Relaxed crystal structures

Zn2BeCrN4 (I-4), relaxed in r2SCAN:
{"group": "I-4", "cell": {"a": 4.407, "c": 8.309}, "sites": [["Zn", "2a", 0, 0, 0], ["Zn", "2c", 0, 0.5, 0.25], ["Cr", "2b", 0, 0, 0.5], ["Be", "2d", 0, 0.5, 0.75], ["N", "8g", 0.3026, 0.2511, 0.1244]]}

ZnTiN2 (I41/amd), relaxed in r2SCAN:
{"group": "I4_1/amd", "origin": 1, "cell": {"a": 4.198, "c": 8.928}, "sites": [["Ti", "4a", 0, 0, 0], ["Zn", "4b", 0, 0, 0.5], ["N", "8e", 0, 0, 0.2311]]}

ZnTiN2 (P63mc), relaxed in r2SCAN:
{"group": "P6_3mc", "cell": {"a": 3.067, "c": 10.406}, "sites": [["Ti", "2b", "1/3", "2/3", 0], ["N", "2a", 0, 0, 0.089], ["Zn", "2a", 0, 0, 0.2747], ["N", "2b", "1/3", "2/3", 0.3773]]}

Zn3VSiN5 (P1), relaxed in r2SCAN:
{"group": "P1", "cell": {"a": 4.468, "b": 5.493, "c": 5.384, "alpha": 78.53, "beta": 65.43, "gamma": 65.99}, "sites": [["Si", "1a", 0, 0, 0], ["V", "1a", 0.5946, 0.1972, 0.5995], ["Zn", "1a", 0.1918, 0.4018, 0.1964], ["Zn", "1a", 0.7776, 0.6046, 0.812], ["Zn", "1a", 0.3806, 0.807, 0.3964], ["N", "1a", 0.1557, 0.2671, 0.8839], ["N", "1a", 0.7157, 0.4729, 0.5133], ["N", "1a", 0.2975, 0.7291, 0.0943], ["N", "1a", 0.9181, 0.9342, 0.7307], ["N", "1a", 0.6015, 0.096, 0.2887]]}

Zn3VSiN5 (P21), relaxed in r2SCAN:
{"group": "P2_1", "cell": {"a": 5.42, "b": 5.096, "c": 8.422, "beta": 109.23}, "sites": [["Si", "2a", 0.0242, 0, 0.9039], ["V", "2a", 0.4231, 0.01, 0.7017], ["Zn", "2a", 0.6369, 0.0002, 0.0941], ["Zn", "2a", 0.2325, 0.0028, 0.2925], ["Zn", "2a", 0.834, 0.0063, 0.5079], ["N", "2a", 0.0239, 0.3439, 0.9237], ["N", "2a", 0.4175, 0.3524, 0.7007], ["N", "2a", 0.6772, 0.4002, 0.1145], ["N", "2a", 0.2336, 0.4014, 0.2744], ["N", "2a", 0.8055, 0.3994, 0.4879]]}

Zn3VSiN5 (P21), relaxed in r2SCAN:
{"group": "P2_1", "cell": {"a": 5.504, "b": 5.133, "c": 8.284, "beta": 109.55}, "sites": [["Zn", "2a", 0.8312, 0, 0.0014], ["Si", "2a", 0.4314, -0.0031, 0.2012], ["Zn", "2a", 0.0354, 0.0016, 0.3978], ["Zn", "2a", 0.6258, 0.0104, 0.5948], ["V", "2a", 0.2451, -0.0003, 0.8025], ["N", "2a", 0.8096, 0.4026, 0.993], ["N", "2a", 0.4581, 0.3404, 0.1977], ["N", "2a", 0.0061, 0.3965, 0.375], ["N", "2a", 0.6345, 0.395, 0.6237], ["N", "2a", 0.2751, 0.3576, 0.7981]]}
